Relaxed structures from a DFT study of an N dangling bond (backed by three Ga) near the interface of Si3N4 on the polar faces of GaN

They can include metastable forms and reference structures, such as a clean host or a free molecule. Learned potentials proposed many of the starting structures, and made any amorphous part.

A periodic cell (Ga75H20N146Si50, charge +1), relaxed in r2SCAN:
291
Lattice="11.4786 0 0 -0.4415 11.4701 0 -0.2932 -0.2245 23.9293" pbc="T T T"
H 7.231 10.279 0.024
N 10.159 1.231 0.441
N 0.032 6.631 0.543
N 9.18 4.405 0.686
N 6.989 1.963 0.794
N 3.837 2.711 0.841
N 0.757 3.566 0.839
N 6.125 4.978 0.764
N 2.168 8.858 0.83
N 10.539 9.638 0.778
N 4.298 11.089 0.785
N 1.683 0.441 0.885
N 3.048 5.766 0.93
N 8.305 7.356 0.926
N 5.264 8.075 0.99
N 7.416 10.4 1.008
Ga 8.731 2.5 1.255
Ga 10.122 7.845 1.348
Ga 9.224 10.967 1.315
Ga 6.53 0.265 1.447
Ga 0.38 1.689 1.37
Ga 5.694 3.175 1.412
Ga 10.943 4.878 1.423
Ga 4.775 6.311 1.384
Ga 1.767 7.047 1.38
Ga 0.84 10.168 1.386
Ga 3.393 0.897 1.466
Ga 2.573 4.055 1.481
Ga 7.839 5.569 1.458
Ga 6.963 8.603 1.542
Ga 3.948 9.308 1.481
N 0.351 1.742 3.339
N 8.792 2.506 3.268
N 10.962 4.834 3.34
N 10.105 7.848 3.308
N 9.218 10.941 3.293
N 6.529 0.199 3.4
N 3.468 0.953 3.409
N 5.651 3.258 3.369
N 2.562 4.002 3.414
N 7.869 5.551 3.378
N 4.793 6.307 3.393
N 1.687 7.091 3.355
N 3.892 9.38 3.425
N 0.809 10.128 3.355
N 7.012 8.618 3.473
Ga 1.678 0.452 3.993
Ga 10.083 1.236 3.993
Ga 7.009 1.994 3.962
Ga 3.9 2.735 4.034
Ga 0.792 3.51 4.005
Ga 9.203 4.269 3.982
Ga 6.099 5.027 4.014
Ga 3.012 5.806 3.993
Ga -0.061 6.604 4.019
Ga 8.348 7.339 4.015
Ga 5.226 8.095 4.028
Ga 2.12 8.87 4.024
Ga 10.523 9.649 3.973
Ga 7.454 10.427 4.003
Ga 4.341 11.159 4.059
N 7.004 1.99 5.931
N 9.211 4.275 5.932
N 10.526 9.649 5.933
N 1.684 0.458 5.962
N 10.09 1.225 5.955
N 3.897 2.745 5.981
N 0.805 3.51 5.956
N 6.109 5.035 5.957
N 3.015 5.805 5.953
N -0.07 6.583 5.963
N 8.342 7.344 5.957
N 5.222 8.095 5.978
N 2.123 8.875 5.972
N 7.451 10.418 5.958
N 4.34 11.164 6.003
Ga 6.558 0.21 6.599
Ga 3.442 0.965 6.624
Ga 0.375 1.731 6.626
Ga 8.76 2.494 6.586
Ga 5.67 3.245 6.591
Ga 2.572 4.024 6.604
Ga 10.974 4.79 6.591
Ga 7.881 5.556 6.56
Ga 4.781 6.306 6.595
Ga 1.706 7.088 6.597
Ga 10.099 7.88 6.599
Ga 6.999 8.625 6.566
Ga 3.893 9.37 6.605
Ga 0.804 10.152 6.622
Ga 9.213 10.912 6.608
N 8.758 2.497 8.539
N 5.664 3.238 8.544
N 10.99 4.791 8.544
N 7.877 5.566 8.499
N 4.786 6.29 8.545
N 1.715 7.089 8.539
N 10.108 7.905 8.55
N 6.994 8.627 8.514
N 3.89 9.357 8.548
N 6.546 0.196 8.561
N 3.443 0.969 8.58
N 0.387 1.729 8.599
N 2.575 4.019 8.563
N 0.815 10.151 8.594
N 9.214 10.91 8.569
Ga 9.202 4.301 9.126
Ga -0.057 6.602 9.138
Ga 8.332 7.356 9.116
Ga 5.234 8.084 9.135
Ga 10.084 1.228 9.194
Ga 6.992 1.979 9.185
Ga 3.896 2.751 9.215
Ga 0.83 3.515 9.241
Ga 6.127 5.02 9.153
Ga 3.012 5.801 9.197
Ga 2.133 8.861 9.218
Ga 7.443 10.396 9.181
Ga 4.317 11.141 9.171
Ga 1.705 0.444 9.285
Ga 10.544 9.68 9.28
N 8.345 7.377 11.034
N 10.065 1.244 11.136
N 9.197 4.34 11.052
N 6.142 4.986 11.108
N 3.006 5.801 11.149
N -0.06 6.635 11.059
N 5.246 8.046 11.076
N 4.277 11.093 11.11
N 6.993 1.959 11.156
N 3.896 2.757 11.176
N 0.828 3.528 11.243
N 2.145 8.832 11.179
N 7.432 10.392 11.152
N 1.719 0.43 11.273
N 10.555 9.742 11.316
Ga 10.958 4.868 11.649
Ga 6.479 0.151 11.706
Ga 8.774 2.564 11.696
Ga 7.873 5.624 11.711
Ga 4.8 6.252 11.7
Ga 10.091 7.898 11.728
Ga 6.999 8.588 11.699
Ga 3.932 9.282 11.743
Ga 5.672 3.218 11.766
Ga 1.674 7.051 11.81
Ga 3.494 0.962 11.86
Ga 0.349 1.713 11.855
Ga 2.604 4.05 11.913
Ga 9.128 10.999 11.86
Ga 0.926 10.103 12.001
H 3.798 1.127 13.447
H 0.205 1.532 13.395
N 6.108 -0.022 13.539
N 8.942 2.949 13.551
N 10.79 5.198 13.585
N 8.078 5.775 13.632
N 5.011 6.098 13.603
N 9.998 7.816 13.629
N 6.984 8.281 13.593
N 1.408 7.111 13.742
N 4.059 8.674 13.744
N 2.962 4.268 13.81
N 9.029 -0.013 13.93
N 5.583 3.13 13.869
H -0.019 4.531 13.998
N 1.563 9.8 13.959
H 6.559 3.372 14.084
Si 9.146 4.569 14.081
Si 8.401 7.418 14.149
H 4.264 9.614 14.12
Si 5.497 7.611 14.194
Si -0.22 6.83 14.264
Si 4.579 4.641 14.361
H 0.447 2.664 14.452
Si 2.387 8.328 14.478
H 9.329 10.96 14.476
Si 5.6 1.313 14.554
Si 6.965 11.161 14.611
Si 8.835 1.706 14.705
N 0.549 3.401 15.157
N 7.253 1.361 15.27
Si 2.164 3.914 15.281
Si 0.89 10.586 15.25
N 1.521 0.795 15.499
N 10.667 10.638 15.678
N 9.201 4.328 15.751
N 4.656 0.46 15.896
N 10.094 1.832 15.908
N 3.351 2.745 15.857
N 5.696 7.64 15.907
N 8.471 7.852 15.858
N 6.59 10.165 15.925
N -0.384 6.784 16.017
N 4.721 4.824 16.092
Si 10.607 3.456 16.177
N 2.809 8.031 16.172
Si -0.106 0.799 16.278
Si 3.019 1.166 16.268
H 9.039 5.119 16.36
N 1.959 5.257 16.408
Si 7.041 8.58 16.442
Si 9.807 7.579 16.9
Si 4.381 7.92 16.904
N 1.287 10.018 16.893
Si 5.278 10.864 16.912
Si 4.548 3.335 16.981
H 6.43 2.049 17.062
Si 3.458 5.39 17.209
Si 0.498 5.749 17.157
Si -0.365 10.192 17.299
N 4.244 9.577 17.519
N 11.075 4.204 17.618
Si 2.508 9.16 17.603
N 5.695 2.341 17.714
H 6.817 6.037 17.843
N 2.596 1.342 17.92
N 10.305 8.909 17.944
N -0.14 0.312 18.003
N 9.405 6.43 18.096
N 4.072 6.692 18.107
N 6.855 0.112 18.171
N 3.502 3.99 18.196
N 7.088 8.761 18.154
H 2.022 0.611 18.314
N 0.61 6.74 18.594
H 8.747 2.133 18.655
Si 7.934 5.984 18.8
Si 2.678 2.714 18.939
Si 7.375 10.354 18.882
N 9.648 2.199 19.123
Si 10.067 3.877 19.057
Si 5.913 1.262 19.154
N 8.365 4.421 19.344
N 2.113 8.841 19.335
Si 10.367 0.679 19.421
Si 10.574 6.506 19.38
N 8.982 10.667 19.503
Si 10.112 9.294 19.645
Si 6.511 8.122 19.722
Si 4.286 6.274 19.833
Si 1.613 7.261 19.944
N 4.985 -0.08 19.955
N 1.313 3.019 19.974
N 3.831 2.281 20.11
N 10.945 4.969 20.08
N 5.432 4.894 20.165
N 2.574 5.853 20.275
N 7.509 6.858 20.253
N 9.902 7.766 20.323
N 4.902 7.919 20.271
N 6.649 9.747 20.321
N 6.406 2.469 20.36
Si 7.125 4.031 20.444
N 2.146 0.313 20.503
Si 1.143 4.647 20.62
N -0.024 9.88 20.599
Si 1.723 10.057 20.583
Si 3.781 0.724 20.801
Si 4.898 3.36 20.758
Si 4.788 9.722 20.814
N 10.991 0.928 21.137
Si 1.131 1.586 21.058
H -0.386 10.689 21.122
Si 8.699 7.37 21.483
H 0.173 8.231 21.526
N 0.701 7.358 21.557
N 3.142 9.874 21.674
Si 7.269 10.1 21.921
N 8.364 0.291 22.145
N 7.363 4.297 22.176
N 0.787 4.823 22.33
N 8.224 8.756 22.318
N 4.512 3.631 22.412
N 9.553 6.018 22.361
N 5.538 10.166 22.397
H 7.568 0.82 22.522
N 4.078 0.929 22.476
Si 9.804 1.257 22.503
N 1.671 2.283 22.548
N 10.125 3.033 22.518
H 5.481 6.124 22.569
Si -0.16 6.232 22.657
Si 8.968 4.391 22.844
Si 5.781 4.729 22.946
Si 0.378 3.344 23.047
Si 4.053 10.815 22.97
Si 3.432 2.395 23.051
H 1.941 8.623 23.738
H 10.169 9.395 23.687
H 7.94 7.283 23.846

A periodic cell (Ga75H20N146Si50, net moment 1 μB), relaxed in HSE06:
291
Lattice="11.4786 0 0 -0.4415 11.4701 0 -0.2932 -0.2245 23.9293" pbc="T T T"
H 7.23 10.304 0.019
N 10.161 1.233 0.443
N 0.031 6.628 0.537
N 9.182 4.406 0.682
N 6.994 1.961 0.817
N 3.838 2.713 0.836
N 0.758 3.564 0.832
N 6.132 4.973 0.76
N 2.16 8.857 0.832
N 10.535 9.636 0.788
N 4.303 11.089 0.775
N 1.684 0.432 0.86
N 3.045 5.766 0.878
N 8.311 7.355 0.922
N 7.418 10.405 1.004
N 5.259 8.064 1.094
Ga 8.739 2.5 1.251
Ga 10.139 7.838 1.349
Ga 9.231 10.975 1.315
Ga 0.401 1.681 1.359
Ga 5.691 3.168 1.407
Ga 10.95 4.874 1.412
Ga 4.744 6.227 1.408
Ga 1.78 7.028 1.365
Ga 0.835 10.183 1.392
Ga 6.528 0.268 1.452
Ga 3.374 0.903 1.452
Ga 2.575 4.074 1.466
Ga 7.843 5.562 1.455
Ga 3.896 9.354 1.498
Ga 7.028 8.622 1.561
N 0.353 1.743 3.337
N 8.796 2.506 3.27
N 10.966 4.833 3.335
N 10.106 7.846 3.312
N 9.218 10.94 3.296
N 6.531 0.195 3.405
N 3.474 0.95 3.404
N 5.652 3.26 3.369
N 2.566 3.999 3.408
N 7.874 5.55 3.377
N 4.811 6.311 3.391
N 1.689 7.09 3.352
N 3.9 9.372 3.424
N 0.81 10.123 3.365
N 7.012 8.616 3.472
Ga 1.68 0.452 3.984
Ga 10.09 1.238 3.992
Ga 7.012 1.996 3.956
Ga 3.899 2.735 4.029
Ga 0.799 3.509 3.998
Ga 9.21 4.268 3.98
Ga 6.104 5.027 4.021
Ga 3.018 5.805 3.981
Ga -0.054 6.6 4.016
Ga 8.354 7.332 4.02
Ga 5.228 8.086 4.048
Ga 2.115 8.861 4.027
Ga 10.526 9.647 3.977
Ga 7.457 10.432 4.012
Ga 4.342 11.163 4.062
N 7.006 1.987 5.93
N 9.214 4.274 5.932
N 3.019 5.804 5.947
N 10.525 9.647 5.937
N 1.686 0.457 5.959
N 10.091 1.223 5.956
N 3.9 2.742 5.979
N 0.807 3.51 5.954
N 6.115 5.032 5.962
N -0.068 6.582 5.962
N 8.343 7.342 5.96
N 5.226 8.095 5.986
N 2.127 8.874 5.974
N 7.453 10.415 5.963
N 4.342 11.16 6.003
Ga 6.559 0.209 6.601
Ga 3.444 0.965 6.623
Ga 0.378 1.731 6.622
Ga 8.761 2.492 6.585
Ga 5.672 3.242 6.592
Ga 2.575 4.023 6.599
Ga 10.978 4.788 6.591
Ga 7.883 5.551 6.566
Ga 4.782 6.3 6.597
Ga 1.71 7.083 6.595
Ga 10.102 7.877 6.603
Ga 7.002 8.624 6.576
Ga 3.894 9.37 6.611
Ga 0.806 10.151 6.62
Ga 9.214 10.911 6.612
N 8.757 2.496 8.538
N 5.666 3.236 8.543
N 10.991 4.79 8.543
N 7.879 5.564 8.502
N 4.787 6.287 8.545
N 1.715 7.086 8.536
N 6.995 8.626 8.521
N 6.547 0.194 8.562
N 3.445 0.965 8.578
N 0.387 1.727 8.595
N 2.576 4.018 8.557
N 10.108 7.903 8.552
N 3.891 9.355 8.551
N 0.814 10.147 8.591
N 9.213 10.908 8.572
Ga 9.204 4.299 9.129
Ga -0.055 6.599 9.14
Ga 8.333 7.353 9.122
Ga 5.233 8.08 9.141
Ga 10.085 1.227 9.194
Ga 6.992 1.978 9.188
Ga 3.896 2.749 9.216
Ga 0.833 3.514 9.239
Ga 6.126 5.016 9.157
Ga 3.013 5.799 9.199
Ga 2.133 8.858 9.22
Ga 7.442 10.396 9.19
Ga 4.318 11.139 9.177
Ga 1.705 0.441 9.28
Ga 10.545 9.678 9.285
N 8.343 7.374 11.037
N 10.062 1.241 11.134
N 9.199 4.338 11.053
N 6.141 4.981 11.108
N 3.005 5.801 11.145
N -0.061 6.632 11.059
N 5.245 8.042 11.078
N 4.28 11.088 11.113
N 6.992 1.96 11.156
N 3.895 2.755 11.17
N 0.829 3.527 11.235
N 2.144 8.831 11.178
N 7.428 10.392 11.16
N 1.716 0.424 11.26
N 10.552 9.739 11.318
Ga 6.476 0.155 11.718
Ga 8.773 2.562 11.698
Ga 10.961 4.865 11.653
Ga 7.872 5.62 11.716
Ga 4.798 6.247 11.708
Ga 10.089 7.893 11.733
Ga 6.997 8.582 11.706
Ga 3.93 9.277 11.748
Ga 0.353 1.711 11.845
Ga 5.665 3.214 11.774
Ga 1.673 7.05 11.817
Ga 3.489 0.959 11.86
Ga 2.605 4.051 11.923
Ga 9.127 10.999 11.863
Ga 0.928 10.102 12.007
H 3.739 1.109 13.443
H 0.213 1.518 13.388
N 8.947 2.947 13.55
N 6.109 0.01 13.552
N 10.798 5.193 13.586
N 8.086 5.767 13.631
N 5.017 6.088 13.603
N 9.993 7.809 13.63
N 6.981 8.269 13.595
N 1.396 7.127 13.739
N 4.056 8.669 13.742
N 2.95 4.272 13.8
N 9.027 -0.004 13.939
N 5.577 3.124 13.873
H -0.015 4.53 14.009
N 1.566 9.81 13.959
H 6.546 3.378 14.09
Si 9.157 4.567 14.078
H 4.264 9.602 14.126
Si 8.398 7.407 14.151
Si 5.494 7.597 14.194
Si -0.222 6.83 14.264
Si 4.552 4.638 14.361
H 0.458 2.652 14.464
Si 2.381 8.332 14.482
H 9.324 10.972 14.487
Si 5.611 1.334 14.587
Si 6.962 11.178 14.623
Si 8.843 1.713 14.714
N 0.558 3.395 15.157
N 7.264 1.372 15.288
Si 2.179 3.907 15.273
Si 0.9 10.593 15.255
N 1.528 0.799 15.51
N 9.21 4.319 15.744
N 10.678 10.644 15.677
N 3.37 2.738 15.848
N 4.662 0.464 15.904
N 10.108 1.833 15.907
N 5.693 7.643 15.905
N 8.467 7.85 15.857
N 6.59 10.17 15.926
N -0.392 6.78 16.013
N 4.702 4.826 16.091
Si 10.619 3.457 16.172
N 2.805 8.037 16.17
Si -0.093 0.801 16.282
Si 3.026 1.176 16.28
H 9.048 5.105 16.357
N 1.95 5.25 16.404
Si 7.037 8.583 16.437
Si 9.805 7.577 16.897
Si 4.377 7.924 16.9
N 1.29 10.022 16.894
Si 5.274 10.862 16.918
Si 4.534 3.336 16.985
H 6.413 2.045 17.067
Si 3.444 5.389 17.206
Si 0.492 5.747 17.154
Si -0.361 10.194 17.297
N 4.246 9.574 17.52
N 11.069 4.21 17.613
Si 2.513 9.159 17.597
N 5.687 2.348 17.719
H 6.812 6.048 17.846
N 2.593 1.353 17.925
N 10.303 8.91 17.934
N -0.14 0.31 18.002
N 9.402 6.427 18.09
N 4.063 6.695 18.101
N 6.845 0.116 18.174
N 3.501 3.999 18.205
N 7.085 8.765 18.151
H 2.047 0.612 18.336
N 0.605 6.744 18.585
H 8.74 2.141 18.685
Si 7.932 5.99 18.8
Si 2.679 2.723 18.941
Si 7.369 10.358 18.877
N 9.655 2.206 19.118
Si 10.065 3.888 19.05
Si 5.901 1.273 19.153
N 8.359 4.425 19.342
N 2.112 8.842 19.331
Si 10.369 0.681 19.418
Si 10.57 6.51 19.374
N 8.98 10.67 19.494
Si 10.11 9.294 19.635
Si 6.504 8.122 19.716
Si 4.278 6.276 19.823
Si 1.605 7.262 19.934
N 4.983 -0.073 19.953
N 1.308 3.027 19.968
N 3.824 2.284 20.119
N 10.935 4.975 20.075
N 5.428 4.901 20.18
N 7.501 6.858 20.248
N 2.566 5.858 20.268
N 9.899 7.771 20.315
N 4.898 7.924 20.264
N 6.645 9.748 20.316
N 6.401 2.478 20.363
Si 7.112 4.045 20.438
N 2.143 0.316 20.503
Si 1.13 4.655 20.611
N -0.023 9.887 20.582
Si 1.723 10.06 20.572
Si 3.778 0.723 20.801
Si 4.899 3.359 20.757
Si 4.788 9.733 20.803
N 10.995 0.933 21.136
Si 1.136 1.598 21.052
H -0.38 10.699 21.099
N 0.696 7.359 21.546
Si 8.695 7.372 21.467
H 0.151 8.218 21.495
N 3.145 9.887 21.664
Si 7.267 10.088 21.913
N 8.375 0.276 22.148
N 7.363 4.303 22.174
N 0.774 4.826 22.32
N 8.211 8.743 22.32
N 4.518 3.629 22.413
N 9.546 6.023 22.359
N 5.538 10.152 22.398
H 7.57 0.82 22.475
N 4.075 0.933 22.476
Si 9.81 1.255 22.501
N 1.677 2.298 22.537
N 10.121 3.03 22.523
H 5.483 6.127 22.584
Si -0.167 6.23 22.639
Si 8.969 4.394 22.836
Si 5.784 4.724 22.936
Si 3.428 2.401 23.043
Si 0.379 3.349 23.039
Si 4.059 10.822 22.953
H 1.926 8.634 23.742
H 10.17 9.394 23.699
H 7.965 7.289 23.842

A periodic cell (Ga75H20N146Si50, charge -1), relaxed in HSE06:
291
Lattice="11.4786 0 0 -0.4415 11.4701 0 -0.2932 -0.2245 23.9293" pbc="T T T"
H 7.229 10.26 0.031
N 10.161 1.23 0.445
N 0.029 6.63 0.54
N 9.182 4.406 0.687
N 6.992 1.96 0.828
N 3.839 2.709 0.842
N 0.762 3.565 0.838
N 6.129 4.973 0.765
N 2.163 8.859 0.848
N 10.54 9.637 0.796
N 4.303 11.087 0.781
N 1.685 0.432 0.868
N 3.054 5.769 0.903
N 8.308 7.357 0.939
N 5.259 8.071 0.947
N 7.416 10.391 1.014
Ga 8.735 2.5 1.254
Ga 9.219 10.96 1.317
Ga 6.529 0.255 1.447
Ga 0.402 1.679 1.363
Ga 5.692 3.179 1.413
Ga 10.951 4.878 1.415
Ga 4.758 6.335 1.385
Ga 1.79 7.033 1.369
Ga 10.124 7.842 1.353
Ga 0.848 10.177 1.398
Ga 3.383 0.888 1.456
Ga 2.59 4.083 1.476
Ga 7.833 5.569 1.457
Ga 6.925 8.585 1.541
Ga 3.967 9.282 1.468
N 0.35 1.741 3.343
N 8.797 2.504 3.276
N 10.965 4.831 3.34
N 10.107 7.843 3.32
N 9.218 10.939 3.302
N 6.532 0.191 3.408
N 3.473 0.949 3.411
N 5.653 3.253 3.378
N 2.563 3.992 3.42
N 7.873 5.545 3.384
N 4.805 6.291 3.414
N 1.687 7.088 3.363
N 3.891 9.377 3.431
N 0.807 10.123 3.374
N 7.019 8.614 3.484
Ga 1.681 0.449 3.981
Ga 10.088 1.233 3.991
Ga 7.009 1.989 3.952
Ga 3.9 2.731 4.029
Ga 0.798 3.507 3.998
Ga 9.207 4.269 3.979
Ga 6.095 5.027 4.02
Ga 3.026 5.802 3.976
Ga -0.052 6.601 4.016
Ga 8.346 7.336 4.013
Ga 5.224 8.079 4.011
Ga 2.125 8.863 4.02
Ga 10.525 9.645 3.975
Ga 7.453 10.416 4.002
Ga 4.339 11.148 4.054
N 7.006 1.984 5.934
N 9.214 4.271 5.937
N 10.524 9.645 5.942
N 1.685 0.456 5.964
N 10.091 1.22 5.961
N 3.9 2.74 5.985
N 0.805 3.507 5.959
N 6.117 5.025 5.972
N 3.014 5.8 5.956
N -0.07 6.579 5.969
N 8.344 7.337 5.966
N 5.223 8.093 5.982
N 2.123 8.872 5.979
N 7.453 10.414 5.966
N 4.341 11.161 6.008
Ga 6.558 0.206 6.595
Ga 3.445 0.962 6.619
Ga 0.377 1.728 6.62
Ga 8.76 2.49 6.582
Ga 5.673 3.24 6.589
Ga 2.575 4.022 6.596
Ga 10.977 4.786 6.59
Ga 7.882 5.549 6.562
Ga 4.782 6.301 6.582
Ga 1.71 7.082 6.591
Ga 10.099 7.874 6.599
Ga 6.996 8.62 6.56
Ga 3.896 9.364 6.598
Ga 0.806 10.148 6.615
Ga 9.211 10.908 6.608
N 8.757 2.495 8.541
N 5.665 3.233 8.547
N 10.99 4.788 8.547
N 7.879 5.561 8.506
N 4.786 6.285 8.543
N 1.714 7.085 8.54
N 6.995 8.624 8.518
N 3.89 9.354 8.55
N 6.547 0.193 8.564
N 3.444 0.963 8.581
N 0.387 1.726 8.599
N 2.575 4.015 8.561
N 10.107 7.902 8.555
N 0.813 10.146 8.593
N 9.213 10.907 8.575
Ga 9.203 4.298 9.127
Ga -0.056 6.599 9.137
Ga 8.331 7.352 9.116
Ga 5.232 8.078 9.131
Ga 10.084 1.226 9.191
Ga 6.991 1.976 9.185
Ga 3.895 2.747 9.212
Ga 0.832 3.512 9.237
Ga 6.125 5.016 9.151
Ga 3.013 5.798 9.193
Ga 2.133 8.857 9.214
Ga 7.44 10.392 9.182
Ga 4.318 11.136 9.17
Ga 1.705 0.439 9.278
Ga 10.544 9.676 9.28
N 8.342 7.373 11.036
N 10.062 1.241 11.135
N 9.198 4.337 11.055
N 6.141 4.981 11.108
N 3.005 5.801 11.145
N -0.062 6.632 11.06
N 5.245 8.042 11.075
N 4.279 11.087 11.112
N 6.992 1.959 11.157
N 3.895 2.754 11.171
N 0.828 3.527 11.238
N 2.143 8.83 11.178
N 7.428 10.39 11.159
N 1.716 0.424 11.262
N 10.552 9.738 11.319
Ga 6.475 0.154 11.714
Ga 8.773 2.561 11.696
Ga 10.96 4.864 11.651
Ga 7.871 5.619 11.713
Ga 4.798 6.247 11.704
Ga 10.088 7.893 11.73
Ga 6.997 8.581 11.702
Ga 3.93 9.275 11.742
Ga 0.352 1.71 11.844
Ga 5.665 3.214 11.771
Ga 1.673 7.05 11.814
Ga 3.49 0.958 11.857
Ga 2.605 4.051 11.92
Ga 9.127 10.997 11.858
Ga 0.928 10.102 12.004
H 3.747 1.11 13.443
H 0.211 1.52 13.388
N 8.947 2.947 13.549
N 6.108 0.01 13.551
N 10.797 5.194 13.587
N 8.085 5.767 13.631
N 5.016 6.089 13.602
N 9.991 7.809 13.629
N 6.98 8.268 13.593
N 1.395 7.128 13.739
N 4.056 8.669 13.74
N 2.948 4.275 13.799
N 9.025 -0.003 13.94
N 5.574 3.125 13.872
H -0.015 4.532 14.009
N 1.565 9.81 13.961
H 6.544 3.378 14.09
Si 9.157 4.568 14.077
H 4.263 9.602 14.123
Si 8.398 7.408 14.15
Si 5.493 7.598 14.193
Si -0.223 6.831 14.264
Si 4.55 4.639 14.36
H 0.456 2.653 14.464
Si 2.381 8.333 14.481
H 9.322 10.973 14.488
Si 5.607 1.334 14.584
Si 6.96 11.18 14.623
Si 8.842 1.713 14.713
N 0.557 3.396 15.157
N 7.262 1.374 15.285
Si 2.178 3.909 15.272
Si 0.9 10.593 15.256
N 1.527 0.8 15.508
N 9.209 4.32 15.743
N 10.678 10.645 15.679
N 3.368 2.739 15.844
N 4.661 0.464 15.903
N 10.108 1.834 15.905
N 5.693 7.644 15.903
N 8.466 7.851 15.856
N 6.588 10.172 15.924
N -0.393 6.781 16.012
N 4.699 4.828 16.089
Si 10.618 3.457 16.172
N 2.804 8.037 16.169
Si -0.093 0.802 16.283
Si 3.025 1.177 16.28
H 9.048 5.106 16.358
N 1.948 5.252 16.403
Si 7.036 8.585 16.438
Si 9.804 7.579 16.9
Si 4.377 7.924 16.9
N 1.291 10.023 16.894
Si 5.275 10.865 16.921
Si 4.531 3.338 16.983
H 6.414 2.05 17.065
Si 3.442 5.391 17.208
Si 0.491 5.748 17.155
Si -0.361 10.197 17.3
N 4.245 9.575 17.515
N 11.07 4.211 17.611
Si 2.512 9.159 17.599
N 5.685 2.352 17.714
H 6.817 6.051 17.847
N 2.59 1.357 17.923
N 10.303 8.912 17.934
N -0.139 0.314 18.002
N 9.404 6.427 18.09
N 4.063 6.696 18.101
N 7.086 8.769 18.149
N 6.845 0.121 18.171
N 3.497 3.999 18.201
H 2.059 0.611 18.344
N 0.606 6.747 18.583
H 8.724 2.147 18.728
Si 7.934 5.992 18.805
Si 2.684 2.723 18.945
Si 7.369 10.363 18.876
N 9.659 2.209 19.116
Si 10.065 3.891 19.052
Si 5.893 1.279 19.153
N 8.361 4.427 19.343
N 2.111 8.843 19.329
Si 10.372 0.685 19.423
Si 10.573 6.512 19.377
N 8.983 10.675 19.488
Si 10.109 9.297 19.638
Si 6.507 8.127 19.72
Si 4.284 6.279 19.828
N 4.979 -0.07 19.94
Si 1.605 7.263 19.937
N 1.315 3.03 19.971
N 3.838 2.278 20.109
N 10.94 4.976 20.072
N 5.429 4.898 20.169
N 7.504 6.862 20.25
N 2.568 5.86 20.266
N 9.899 7.773 20.313
N 4.9 7.928 20.258
N 6.65 9.753 20.313
N 6.407 2.479 20.359
Si 7.115 4.047 20.445
N 2.143 0.321 20.498
Si 1.133 4.657 20.617
N -0.02 9.89 20.578
Si 1.727 10.064 20.573
Si 3.78 0.718 20.806
Si 4.903 3.359 20.761
Si 4.793 9.745 20.806
N 10.997 0.935 21.137
Si 1.137 1.6 21.057
H -0.378 10.701 21.098
N 0.695 7.357 21.542
Si 8.698 7.379 21.474
H 0.151 8.217 21.494
N 3.149 9.899 21.655
Si 7.266 10.103 21.917
N 8.378 0.29 22.141
N 7.366 4.299 22.175
N 0.775 4.827 22.322
N 8.225 8.763 22.306
N 4.519 3.626 22.413
N 9.548 6.025 22.356
N 5.544 10.191 22.378
H 7.575 0.829 22.478
N 4.072 0.932 22.477
Si 9.812 1.259 22.513
N 1.678 2.3 22.54
N 10.126 3.033 22.524
H 5.487 6.116 22.564
Si -0.166 6.232 22.651
Si 8.969 4.396 22.843
Si 0.383 3.351 23.048
Si 5.782 4.728 22.951
Si 4.065 10.822 22.968
Si 3.433 2.4 23.053
H 10.175 9.394 23.707
H 1.935 8.628 23.759
H 7.942 7.283 23.861
